Relaxed structures from a DFT study of gaseous Cu(OMe); name: methoxocopper

They can include metastable forms and fragments. An ion may have rearranged or come apart. Learned potentials proposed many of the starting structures.

The cation of Cu(OMe) (1 C, 1 Cu, 3 H and 1 O atoms, charge +1, doublet), relaxed in ωB97X-D3(BJ):
6
pbc="F F F"
Cu -0.161 -0.931 2.289
C 0.015 0.257 -0.461
O 0.148 -0.771 0.444
H -0.329 1.2 -0.036
H 0.986 0.356 -0.978
H -0.658 -0.111 -1.258

The anion of Cu(OMe) (1 C, 1 Cu, 3 H and 1 O atoms, charge -1, doublet), relaxed in ωB97X-D3(BJ):
6
pbc="F F F"
Cu -0.428 -1.076 2.075
C 0.073 0.225 -0.422
O 0.591 -0.588 0.562
H -0.222 1.234 -0.064
H 0.815 0.396 -1.23
H -0.828 -0.191 -0.921
